Relaxed structures from a DFT study of an O vacancy holding one H in amorphous InGaZnO4 (cooled at 270 K/ps)

They can include metastable forms and reference structures, such as a clean host or a free molecule. Learned potentials proposed many of the starting structures, and made any amorphous part.

A periodic cell (Ga24HIn24O95Zn24, charge -1), relaxed in r2SCAN:
168
Lattice="12.8965 0 0 0 12.8965 0 0 0 12.8965" pbc="T T T"
Zn 10.454 7.73 0.04
In 8.693 0.376 0.07
In 0.011 2.522 0.125
O 0.617 4.66 0.105
O 12.278 7.112 0.091
In 6.251 8.208 0.063
In 0.454 8.893 0.216
O 6.178 2.408 0.33
Zn 5.447 4.394 0.401
In 3.432 11.041 0.516
Ga 3.1 7.416 0.569
O 6.826 5.849 0.673
O 10.533 9.562 0.72
Zn 8.638 9.998 0.764
Ga 0.278 11.968 0.783
O 5.239 10.093 0.899
O 9.891 6.002 1.131
O 8.934 2.004 1.349
In 11.915 5.374 1.261
Zn 3.357 1.886 1.419
O 4.715 7.533 1.357
O 4.392 12.884 1.509
O 11.581 3.335 1.592
In 2.144 4.713 1.639
O 7.543 8.671 1.592
O 1.77 11.306 1.639
In 6.295 11.753 1.632
O 8.514 11.76 1.635
O 1.473 2.609 1.735
O 4.098 3.986 1.67
O 1.788 6.814 1.784
O 11.911 11.784 2.085
In 7.05 2.324 2.172
O 12.862 9.146 2.412
Ga 10.262 2.551 2.509
Ga 11.142 9.999 2.516
Zn 6.584 5.893 2.555
Zn 4.777 9.057 2.66
O 6.822 0.452 3.02
Zn 10.038 6.821 2.992
O 11.924 6.123 3.248
Zn 0.576 7.462 3.264
Zn 1.374 10.402 3.291
O 10.524 0.935 3.41
O 6.717 3.887 3.413
Zn 7.923 8.484 3.429
O 9.991 8.714 3.401
O 3.02 9.31 3.44
O 3.507 1.949 3.47
O 8.209 6.456 3.561
O 5.337 11.116 3.555
O 5.063 5.907 3.713
In 8.752 12.449 3.696
In 4.667 0.21 3.838
In 1.322 2.314 3.817
O 2.137 4.469 3.77
In 4.532 3.857 3.861
Ga 11.883 12.589 3.887
O 0.789 0.162 3.994
O 9.7 3.521 3.989
O 10.634 11.168 4.07
O 6.011 8.567 4.349
O 8.004 10.496 4.326
O 12.34 2.947 4.688
Zn 11.719 4.812 4.708
In 8.222 4.817 4.884
Ga 6.276 10.345 4.948
O 1.239 7.769 5.119
Ga 2.891 8.745 5.138
O 5.484 1.722 5.196
Ga 5.536 6.918 5.154
O 0.886 10.631 5.257
O 8.561 0.892 5.359
In 10.398 1.97 5.43
In 9.705 9.816 5.435
In 2.33 5.566 5.518
O 3.348 12.643 5.528
O 3.793 7.173 5.737
Ga 1.462 12.504 5.674
O 11.667 0.25 5.821
O 1.635 1.998 5.936
O 3.891 4.046 5.936
O 10.207 5.542 5.851
O 11.463 8.65 5.905
Zn 3.651 1.923 6.005
Ga 7.086 1.752 6.096
O 6.875 6.118 6.093
O 0.296 4.954 6.24
Ga 0.299 9.164 6.312
Ga 0.145 3.039 6.545
O 7.8 3.451 6.478
O 8.892 8.127 6.491
Ga 10.497 7.229 6.573
O 6.076 11.103 6.551
O 3.299 9.626 6.68
Zn 4.151 11.371 6.861
O 9.326 11.19 6.972
O 11.154 3.004 7.107
In 11.101 12.048 7.451
O 1.294 12.579 7.54
Zn 6.821 4.712 7.628
O 2.533 5.617 7.643
Ga 7.604 7.384 7.624
Zn 3.81 7.92 7.632
Zn 7.547 11.818 7.611
O 6.806 0.897 7.702
O 5.814 7.957 7.788
Ga 3.796 4.196 7.883
O 0.745 8.195 7.869
O 3.897 2.195 7.977
In 10.079 4.667 7.964
In 0.522 6.141 7.986
O 12.389 10.422 7.992
O 11.267 6.712 8.203
O 8.36 5.761 8.292
O 0.651 2.732 8.4
Zn 2.212 1.148 8.506
O 5.268 4.978 8.608
O 4.283 12.408 8.572
Ga 5.298 1.078 8.704
Ga 0.886 11.387 8.917
O 10.694 0.468 9.04
O 7.763 8.503 9.212
In 12.077 8.593 9.305
O 3.766 7.782 9.545
O 7.911 11.902 9.514
Ga 5.831 8.51 9.585
O 2.338 10.441 9.564
In 11.886 2.071 9.709
O 10.454 3.622 9.705
Ga 1.314 3.837 9.829
O 3.094 4.117 9.79
O 0.386 5.385 9.911
Ga 3.936 11.268 9.974
H 0.01 12.044 10.037
Ga 9.227 0.073 10.112
O 5.41 10.211 10.191
O 5.535 1.655 10.427
In 4.414 5.942 10.464
Zn 2.353 8.678 10.481
O 10.524 9.245 10.511
Ga 8.781 8.581 10.675
Zn 4.11 2.961 10.949
O 0.546 8.17 10.855
O 0.69 2.586 10.987
Zn 6.933 11.169 11.012
In 2.067 0.74 11.128
O 8.521 1.582 11.05
O 5.876 7.406 11.104
Ga 9.711 3.052 11.299
Zn 6.87 2.884 11.374
O 5.4 4.349 11.408
Zn 0.824 6.227 11.637
O 3.693 12.08 11.625
O 9.081 7.107 11.745
O 9.83 12.143 11.679
O 11.145 2.089 11.834
O 8.422 4.125 11.92
O 7.8 9.624 11.896
Zn 10.965 10.646 11.859
O 2.861 6.265 12.028
Zn 5.118 0.748 12.364
O 3.408 1.869 12.364
O 12.803 10.718 12.363
O 6.735 12.478 12.513
O 2.544 9.066 12.708
O 0.709 0.548 12.751
Ga 8.477 5.71 12.795

A periodic cell (Ga24HIn24O95Zn24, charge -1), relaxed in HSE06:
168
Lattice="12.8965 0 0 0 12.8965 0 0 0 12.8965" pbc="T T T"
Zn 10.471 7.726 0.024
In 8.67 0.372 0.085
In 0.013 2.519 0.133
O 0.616 4.646 0.131
O 12.296 7.104 0.077
In 6.245 8.214 0.058
In 0.441 8.898 0.166
O 6.177 2.425 0.343
Zn 5.441 4.402 0.405
Ga 3.084 7.411 0.545
In 3.437 11.042 0.513
O 6.838 5.836 0.679
O 10.519 9.558 0.727
Zn 8.622 9.984 0.789
Ga 0.288 11.976 0.79
O 5.235 10.107 0.908
O 9.901 6.009 1.118
In 11.903 5.36 1.245
O 4.702 7.539 1.311
Zn 3.342 1.881 1.433
O 8.922 1.984 1.365
O 4.392 12.89 1.521
O 11.556 3.328 1.57
O 7.513 8.659 1.604
O 1.791 11.332 1.634
In 6.28 11.768 1.643
O 8.489 11.755 1.642
O 4.074 3.997 1.664
In 2.123 4.691 1.666
O 1.454 2.598 1.779
O 1.808 6.779 1.772
O 11.952 11.77 2.118
In 7.046 2.325 2.175
O 12.866 9.125 2.377
Ga 10.26 2.539 2.51
Ga 11.153 9.994 2.514
Zn 6.621 5.887 2.561
Zn 4.797 9.033 2.644
O 6.829 0.463 3.013
Zn 10.05 6.818 2.989
O 11.93 6.099 3.224
Zn 0.582 7.43 3.22
Zn 1.388 10.346 3.235
O 10.526 0.925 3.407
O 6.698 3.877 3.411
Zn 7.936 8.479 3.435
O 10 8.711 3.398
O 3.042 9.288 3.429
O 3.526 1.964 3.493
O 8.229 6.441 3.573
O 5.353 11.137 3.565
O 5.079 5.929 3.693
In 8.749 12.451 3.694
In 4.674 0.217 3.846
In 4.514 3.898 3.834
O 2.16 4.477 3.787
In 1.333 2.303 3.86
Ga 11.876 12.585 3.918
O 9.69 3.508 3.988
O 0.778 0.166 4.072
O 10.631 11.16 4.062
O 8.017 10.497 4.33
O 6.011 8.57 4.351
O 12.341 2.942 4.69
Zn 11.708 4.809 4.712
In 8.221 4.807 4.889
Ga 6.289 10.347 4.941
Ga 5.536 6.915 5.147
O 1.253 7.752 5.083
Ga 2.911 8.721 5.118
O 5.49 1.653 5.227
O 0.895 10.565 5.231
O 8.563 0.894 5.35
In 10.396 1.967 5.427
In 9.712 9.831 5.441
In 2.342 5.529 5.545
O 3.348 12.615 5.512
O 3.794 7.156 5.748
Ga 1.498 12.369 5.663
O 11.605 0.235 5.838
O 10.194 5.552 5.846
O 3.962 4.077 5.928
O 11.452 8.646 5.904
Zn 3.67 1.962 5.989
O 1.675 2.143 5.958
Ga 7.091 1.736 6.107
O 6.88 6.133 6.086
O 0.271 4.987 6.238
Ga 0.312 9.075 6.238
Ga 0.133 3.076 6.549
O 7.764 3.451 6.461
O 8.896 8.146 6.497
Ga 10.483 7.229 6.574
O 3.321 9.633 6.639
O 6.1 11.082 6.551
Zn 4.188 11.381 6.855
O 9.337 11.181 6.982
O 11.131 3.043 7.073
In 11.087 12.054 7.485
O 1.298 12.56 7.508
Zn 6.811 4.734 7.614
O 2.489 5.538 7.64
Ga 7.616 7.396 7.627
Zn 3.857 7.98 7.618
Zn 7.557 11.812 7.629
O 6.818 0.9 7.722
O 5.838 7.972 7.801
O 0.717 8.192 7.837
Ga 3.803 4.182 7.89
O 3.91 2.197 7.971
In 10.081 4.675 7.966
In 0.509 6.144 7.992
O 12.354 10.451 8.072
O 11.26 6.722 8.2
O 8.367 5.765 8.272
O 0.605 2.729 8.41
Zn 2.2 1.158 8.47
O 5.26 4.985 8.613
O 4.306 12.403 8.576
Ga 5.301 1.082 8.709
Ga 0.889 11.404 8.92
O 10.695 0.476 9.066
O 7.77 8.493 9.228
In 12.064 8.623 9.286
O 3.764 7.776 9.522
O 7.929 11.902 9.534
Ga 5.845 8.517 9.596
O 2.338 10.452 9.561
In 11.887 2.071 9.741
O 10.444 3.609 9.689
Ga 1.311 3.828 9.817
O 3.088 4.105 9.791
O 0.387 5.377 9.901
Ga 3.933 11.277 9.978
H 0.05 12.122 10.043
Ga 9.229 0.084 10.136
O 5.404 10.214 10.193
O 5.534 1.665 10.429
In 4.409 5.948 10.45
Zn 2.344 8.67 10.45
O 10.524 9.233 10.528
Ga 8.783 8.583 10.689
O 0.529 8.188 10.823
O 0.69 2.597 10.996
Zn 4.106 2.966 10.96
Zn 6.932 11.168 11.021
In 2.067 0.753 11.123
O 8.521 1.585 11.069
O 5.856 7.418 11.109
Ga 9.706 3.054 11.287
Zn 6.863 2.9 11.385
O 5.381 4.367 11.412
Zn 0.816 6.22 11.626
O 3.684 12.074 11.63
O 9.825 12.163 11.706
O 11.151 2.118 11.828
O 9.076 7.108 11.75
O 8.43 4.134 11.912
O 7.793 9.618 11.907
Zn 10.945 10.651 11.868
O 2.841 6.305 11.977
Zn 5.111 0.758 12.37
O 3.401 1.867 12.373
O 12.783 10.73 12.378
O 6.727 12.483 12.527
O 2.52 9.071 12.722
O 0.707 0.556 12.752
Ga 8.479 5.712 12.792

A periodic cell (Ga24HIn24O95Zn24, charge +1), relaxed in r2SCAN:
168
Lattice="12.8965 0 0 0 12.8965 0 0 0 12.8965" pbc="T T T"
O 0.573 4.653 0.101
In 6.231 8.222 0.127
In 8.649 0.339 0.162
In 0.002 2.515 0.164
O 6.132 2.409 0.436
Zn 5.467 4.41 0.448
Ga 3.088 7.381 0.486
In 0.525 8.922 0.518
In 3.417 11.069 0.568
O 6.806 5.891 0.722
O 10.526 9.512 0.789
Ga 0.22 11.872 0.798
Zn 8.646 9.926 0.882
O 5.152 10.081 0.984
O 9.922 6.061 1.117
In 11.887 5.388 1.227
O 4.652 7.52 1.35
Zn 3.367 1.925 1.436
O 8.938 1.98 1.416
O 4.336 12.88 1.542
In 2.126 4.746 1.601
O 1.667 10.965 1.57
O 1.496 2.641 1.73
O 11.601 3.337 1.653
O 4.066 4.018 1.667
O 1.754 6.858 1.714
O 7.381 8.781 1.731
In 6.286 11.689 1.728
O 8.499 11.723 1.708
O 11.924 11.688 2.149
In 7.076 2.361 2.253
Ga 10.286 2.526 2.55
Zn 6.552 5.916 2.604
O 12.79 9.036 2.553
Ga 11.098 9.954 2.595
Zn 4.724 8.984 2.715
O 6.827 0.47 3.042
Zn 10.031 6.852 2.97
Zn 0.577 7.311 3.226
O 11.891 6.075 3.254
O 10.604 0.9 3.446
O 9.896 8.721 3.415
Zn 1.392 10.345 3.373
O 3.525 2.026 3.513
O 6.666 3.939 3.457
Zn 7.891 8.46 3.516
O 8.21 6.444 3.57
O 4.985 5.982 3.717
O 3.076 9.346 3.651
O 5.329 11.194 3.656
In 8.78 12.44 3.733
In 1.312 2.415 3.807
O 2.099 4.539 3.78
O 0.835 0.21 3.936
In 4.736 0.321 3.869
In 4.456 3.948 3.883
Ga 11.948 12.492 3.947
O 9.66 3.457 4.039
O 10.614 11.154 4.136
O 5.994 8.596 4.41
O 8.006 10.53 4.428
O 12.364 3.014 4.753
Zn 11.701 4.863 4.799
In 8.199 4.798 4.879
O 1.31 7.597 5.025
Ga 6.282 10.374 5
O 0.604 10.51 5.126
Ga 5.516 6.948 5.172
O 5.575 1.806 5.261
Ga 2.897 8.759 5.344
O 8.612 0.876 5.403
In 10.479 1.89 5.419
In 9.687 9.796 5.501
In 2.198 5.584 5.61
O 3.407 12.818 5.555
Ga 1.486 0.011 5.667
O 11.324 8.428 5.736
Ga 0.151 8.883 5.845
O 11.817 0.218 5.868
O 3.807 7.221 5.874
O 1.605 1.965 5.974
O 3.749 4.074 6.01
O 10.156 5.455 5.974
O 6.813 6.026 6.043
Zn 3.724 1.954 6.102
Ga 7.167 1.746 6.163
O 0.257 4.999 6.44
Ga 0.098 3.089 6.615
O 8.858 8.107 6.557
O 6.091 11.075 6.649
O 7.882 3.472 6.65
Ga 10.425 7.138 6.712
O 2.984 9.967 6.74
Zn 4.214 11.467 6.724
O 9.448 11.157 7.077
O 11.123 2.877 7.154
O 1.362 12.27 7.394
In 11.24 12.048 7.541
Zn 6.715 4.838 7.634
O 0.814 8.536 7.552
Zn 7.653 11.747 7.687
O 6.926 0.837 7.753
In 9.692 4.306 7.83
O 2.497 5.713 7.759
Zn 4.049 7.056 7.832
Ga 7.63 7.448 7.756
O 5.836 7.926 7.819
Ga 1.458 10.382 7.896
O 4.164 2.246 8.004
Ga 3.756 4.135 7.955
O 8.306 5.788 8.34
In 0.551 6.405 8.304
O 11.367 7.037 8.282
O 0.591 2.546 8.425
O 12.446 10.616 8.424
H 3.47 0.043 8.641
O 5.118 5.222 8.555
Zn 1.466 0.747 8.699
O 4.311 12.438 8.663
Ga 5.489 1.195 8.772
O 10.755 0.438 9.152
O 7.731 8.601 9.275
In 11.953 8.813 9.32
O 2.334 10.351 9.546
O 3.837 7.76 9.629
Ga 5.773 8.511 9.623
O 7.953 11.886 9.603
O 10.195 3.549 9.674
In 11.77 2.175 9.756
Ga 1.315 3.689 9.836
O 3.081 4.009 9.782
O 0.239 5.107 9.917
Ga 3.89 11.122 10.054
Ga 9.274 0.056 10.203
O 0.638 7.74 10.197
O 5.444 10.241 10.197
O 5.572 1.621 10.525
Zn 2.325 8.616 10.518
In 4.443 5.942 10.617
O 10.487 9.174 10.741
Ga 8.704 8.595 10.765
O 0.719 2.457 11.029
Zn 4.096 2.91 10.998
Zn 6.947 11.178 11.087
In 1.975 0.607 11.226
O 8.505 1.543 11.161
O 5.918 7.414 11.162
Ga 9.627 3.066 11.367
O 5.389 4.299 11.437
Zn 6.866 2.841 11.499
Zn 0.742 6.148 11.552
O 3.596 12.019 11.629
O 9.032 7.091 11.762
O 9.872 12.176 11.793
O 11.147 2.234 11.851
O 2.826 6.142 12.038
O 7.758 9.629 12.01
Zn 10.926 10.641 11.997
O 8.362 4.114 12.057
O 3.372 1.779 12.352
O 12.802 10.607 12.358
Zn 5.112 0.738 12.483
O 2.485 8.974 12.561
O 6.689 12.447 12.607
Zn 10.563 7.765 12.719
O 0.682 0.495 12.88
Ga 8.465 5.739 12.854
O 12.382 7.174 12.861

A periodic cell (Ga24HIn24O95Zn24, charge +1), relaxed in HSE06:
168
Lattice="12.8965 0 0 0 12.8965 0 0 0 12.8965" pbc="T T T"
O 0.568 4.645 0.125
In 6.227 8.233 0.124
In 8.634 0.338 0.165
In 12.89 2.519 0.169
O 6.138 2.433 0.441
Zn 5.451 4.416 0.449
Ga 3.063 7.369 0.463
In 0.503 8.927 0.481
In 3.441 11.086 0.585
O 6.811 5.865 0.722
O 10.515 9.523 0.796
Ga 0.238 11.883 0.826
Zn 8.627 9.926 0.906
O 5.167 10.098 1.022
O 9.928 6.06 1.102
In 11.876 5.372 1.224
O 4.635 7.532 1.297
Zn 3.358 1.928 1.444
O 8.933 1.966 1.415
O 4.347 0.004 1.54
O 11.581 3.328 1.641
In 2.105 4.724 1.63
O 1.702 11.006 1.577
O 4.042 4.017 1.663
O 1.773 6.815 1.711
O 7.41 8.7 1.711
In 6.269 11.732 1.743
O 8.469 11.726 1.717
O 1.483 2.634 1.756
In 7.085 2.373 2.248
O 11.962 11.673 2.187
Ga 10.284 2.505 2.548
O 12.805 9.022 2.51
Zn 6.592 5.909 2.606
Ga 11.115 9.949 2.596
Zn 4.717 8.941 2.706
O 6.838 0.497 3.04
Zn 10.042 6.845 2.971
O 11.899 6.057 3.24
Zn 0.587 7.301 3.201
O 10.606 0.884 3.443
O 6.654 3.933 3.45
O 9.912 8.718 3.409
Zn 1.404 10.325 3.356
O 3.544 2.042 3.536
Zn 7.903 8.455 3.512
O 8.234 6.427 3.584
O 4.99 5.997 3.682
O 3.088 9.334 3.653
O 5.345 11.244 3.68
In 8.784 12.431 3.736
In 1.317 2.414 3.827
O 2.105 4.534 3.799
In 4.766 0.354 3.898
In 4.443 3.98 3.864
O 0.833 0.222 3.981
O 9.635 3.427 4.031
Ga 11.953 12.479 3.982
O 10.605 11.147 4.133
O 5.998 8.598 4.395
O 8.015 10.519 4.429
O 12.368 3.007 4.748
Zn 11.716 4.861 4.812
In 8.195 4.778 4.876
O 1.315 7.575 5.01
Ga 6.289 10.374 4.99
Ga 5.515 6.944 5.148
O 0.585 10.464 5.095
O 5.606 1.797 5.279
Ga 2.889 8.748 5.34
O 8.618 0.861 5.4
In 10.474 1.879 5.404
In 9.696 9.789 5.499
In 2.195 5.577 5.624
O 3.433 12.843 5.575
Ga 1.531 0.049 5.686
O 11.316 8.412 5.733
Ga 0.143 8.854 5.829
O 11.774 0.205 5.881
O 3.819 7.225 5.869
O 1.61 1.987 5.988
O 3.759 4.093 6.009
O 10.158 5.448 5.976
O 6.789 5.984 5.996
Zn 3.757 1.985 6.101
Ga 7.191 1.736 6.178
O 0.264 4.986 6.446
Ga 0.08 3.082 6.618
O 8.864 8.109 6.57
O 6.095 11.05 6.647
O 7.891 3.468 6.655
Ga 10.421 7.127 6.713
O 2.975 9.975 6.714
Zn 4.223 11.462 6.726
O 11.102 2.882 7.115
O 9.453 11.133 7.078
O 1.357 12.262 7.382
O 0.825 8.53 7.526
In 11.223 12.037 7.55
Zn 6.711 4.88 7.62
Zn 7.656 11.727 7.698
O 6.942 0.83 7.764
In 9.675 4.282 7.811
O 2.492 5.727 7.752
Zn 4.069 7.05 7.827
Ga 7.665 7.48 7.803
O 5.867 7.909 7.841
Ga 1.454 10.37 7.875
O 4.212 2.266 7.995
Ga 3.759 4.142 7.956
O 8.321 5.796 8.316
In 0.556 6.418 8.31
O 11.382 7.056 8.271
O 0.544 2.521 8.433
O 12.437 10.6 8.399
H 3.49 0.067 8.627
O 5.11 5.228 8.566
Zn 1.411 0.7 8.729
O 4.314 12.453 8.675
Ga 5.508 1.205 8.776
O 10.761 0.421 9.167
O 7.736 8.623 9.305
In 11.941 8.818 9.314
O 2.338 10.345 9.521
O 10.19 3.521 9.644
O 3.849 7.767 9.622
Ga 5.768 8.523 9.63
O 7.962 11.885 9.616
O 3.054 3.975 9.749
In 11.76 2.156 9.781
Ga 1.292 3.67 9.82
O 0.254 5.113 9.906
Ga 3.871 11.135 10.055
Ga 9.273 0.057 10.218
O 0.624 7.755 10.177
O 5.425 10.252 10.198
O 5.578 1.64 10.524
Zn 2.321 8.612 10.503
In 4.45 5.962 10.613
O 10.489 9.199 10.731
Ga 8.712 8.621 10.789
O 0.706 2.461 11.036
Zn 4.084 2.915 10.984
Zn 6.935 11.184 11.091
O 8.507 1.544 11.165
O 5.911 7.431 11.168
In 1.963 0.608 11.251
Ga 9.617 3.069 11.342
O 5.356 4.315 11.437
Zn 6.859 2.868 11.501
Zn 0.737 6.14 11.546
O 3.565 12.001 11.639
O 11.142 2.266 11.847
O 9.031 7.109 11.769
O 9.867 12.193 11.812
O 8.366 4.136 12.017
O 2.812 6.167 11.986
O 7.75 9.643 12.023
Zn 10.921 10.65 12.007
O 3.368 1.778 12.347
O 12.794 10.631 12.386
Zn 5.12 0.769 12.489
O 2.454 8.965 12.563
O 6.683 12.459 12.617
Ga 8.461 5.746 12.842
Zn 10.555 7.76 12.754
O 0.662 0.508 12.893
O 12.382 7.169 12.859

A periodic cell (Ga24HIn24O95Zn24, charge +1), relaxed in r2SCAN:
168
Lattice="12.8965 0 0 0 12.8965 0 0 0 12.8965" pbc="T T T"
In 8.644 0.314 0.107
O 12.292 7.082 0.06
In 6.247 8.23 0.079
O 0.593 4.641 0.177
In 0.453 8.875 0.18
O 6.187 2.367 0.343
In 0.073 2.511 0.283
Zn 5.487 4.337 0.39
In 3.437 11.028 0.544
Ga 3.12 7.41 0.58
O 6.804 5.816 0.653
O 10.55 9.53 0.72
Zn 8.657 9.944 0.813
Ga 0.276 11.918 0.803
O 5.216 10.078 0.968
O 9.882 6.013 1.113
In 11.869 5.356 1.259
Zn 3.427 1.888 1.423
O 8.935 1.933 1.385
O 4.726 7.524 1.386
O 4.401 0.001 1.537
O 11.511 3.29 1.543
In 2.195 4.732 1.613
O 7.524 8.645 1.618
O 4.121 3.948 1.656
O 1.771 11.257 1.652
In 6.293 11.727 1.682
O 8.502 11.714 1.666
O 1.55 2.603 1.761
O 1.819 6.807 1.778
O 11.939 11.718 2.122
In 7.057 2.321 2.187
O 12.865 9.082 2.364
Ga 10.247 2.5 2.532
Zn 6.492 5.972 2.517
Ga 11.155 9.954 2.516
Zn 4.731 9.04 2.707
Zn 9.998 6.848 2.94
O 6.849 0.454 3.044
O 11.878 6.097 3.246
Zn 0.563 7.389 3.165
Zn 1.384 10.341 3.304
O 10.603 0.888 3.42
O 6.696 3.918 3.381
O 9.957 8.723 3.37
O 3.531 1.988 3.522
O 8.168 6.465 3.518
Zn 7.896 8.488 3.45
O 3.063 9.343 3.622
O 5.334 11.159 3.609
O 4.961 5.93 3.691
In 8.784 12.418 3.703
In 4.723 0.27 3.845
In 1.351 2.373 3.817
O 2.125 4.479 3.765
In 4.532 3.873 3.878
Ga 11.959 12.484 3.923
O 0.841 0.194 3.973
O 9.7 3.483 4.015
O 10.624 11.149 4.095
O 5.993 8.586 4.356
O 7.998 10.491 4.354
O 12.365 2.987 4.714
Zn 11.664 4.84 4.732
In 8.157 4.803 4.786
O 1.291 7.597 5.017
Ga 6.277 10.36 4.969
Ga 5.493 6.947 5.109
O 0.636 10.441 5.131
O 5.579 1.83 5.201
Ga 2.864 8.787 5.321
O 8.613 0.877 5.378
In 10.488 1.859 5.375
In 9.693 9.766 5.425
In 2.273 5.593 5.506
O 3.42 12.799 5.546
Ga 1.497 12.889 5.701
O 3.796 7.237 5.84
O 11.335 8.435 5.781
O 11.808 0.197 5.852
O 10.138 5.486 5.93
Ga 0.17 8.857 5.936
Zn 3.741 1.935 6.038
O 1.613 1.97 5.976
O 3.805 4.038 5.977
O 6.791 6.03 5.973
Ga 7.156 1.742 6.13
O 0.248 5.003 6.297
Ga 0.157 3.105 6.544
O 8.829 8.115 6.519
O 7.85 3.492 6.57
O 6.087 11.055 6.61
Ga 10.391 7.159 6.721
O 2.954 9.953 6.754
Zn 4.21 11.489 6.821
O 9.411 11.124 6.994
O 11.123 2.894 7.092
O 1.417 12.334 7.448
In 11.24 11.924 7.452
Zn 6.658 4.875 7.559
Zn 7.631 11.747 7.64
O 6.842 0.842 7.7
In 9.567 4.374 7.694
O 2.471 5.628 7.664
Ga 7.59 7.5 7.729
O 0.818 8.378 7.662
Zn 4.019 7.017 7.807
O 5.788 7.93 7.809
Ga 3.72 4.096 7.92
Ga 1.498 10.463 7.917
O 3.927 2.138 8.014
In 0.469 6.276 8.039
O 8.23 5.838 8.298
O 11.342 6.983 8.291
O 12.485 10.511 8.285
O 0.538 2.783 8.426
O 5.078 5.196 8.5
Zn 2.369 0.683 8.634
O 4.233 12.432 8.618
Ga 5.362 1.056 8.731
O 10.654 0.341 8.988
In 11.539 2.179 9.123
O 7.701 8.612 9.262
In 12.067 8.739 9.358
O 10.004 3.53 9.473
O 3.781 7.697 9.61
Ga 5.739 8.5 9.615
O 2.347 10.369 9.562
O 7.905 11.884 9.557
Ga 1.317 3.847 9.767
O 3.104 4.053 9.78
O 0.382 5.375 9.912
Ga 3.904 11.221 9.999
Ga 9.254 0.009 10.155
O 5.383 10.2 10.231
O 5.587 1.619 10.449
Zn 2.388 8.654 10.53
In 4.414 5.911 10.619
O 10.489 9.235 10.619
Ga 8.741 8.596 10.715
O 0.568 8.125 10.802
H 12.839 2.601 11.049
Zn 4.112 2.89 10.96
Zn 6.912 11.141 11.033
O 8.61 1.539 11.127
O 5.883 7.396 11.139
In 1.991 0.63 11.183
O 0.947 2.701 11.152
Ga 9.744 3.06 11.234
O 11.431 2.388 11.409
Zn 6.93 2.819 11.413
O 5.427 4.274 11.377
O 3.649 12.035 11.641
Zn 0.793 6.191 11.653
O 9.04 7.086 11.73
O 9.901 12.181 11.742
Zn 10.961 10.642 11.917
O 8.479 4.064 12.001
O 7.777 9.629 11.953
O 2.853 6.171 12.113
O 3.396 1.788 12.347
O 12.831 10.716 12.333
Zn 5.11 0.706 12.384
O 6.705 12.435 12.543
O 2.558 9.032 12.684
O 0.604 0.542 12.781
Ga 8.465 5.697 12.795
Zn 10.478 7.718 12.835
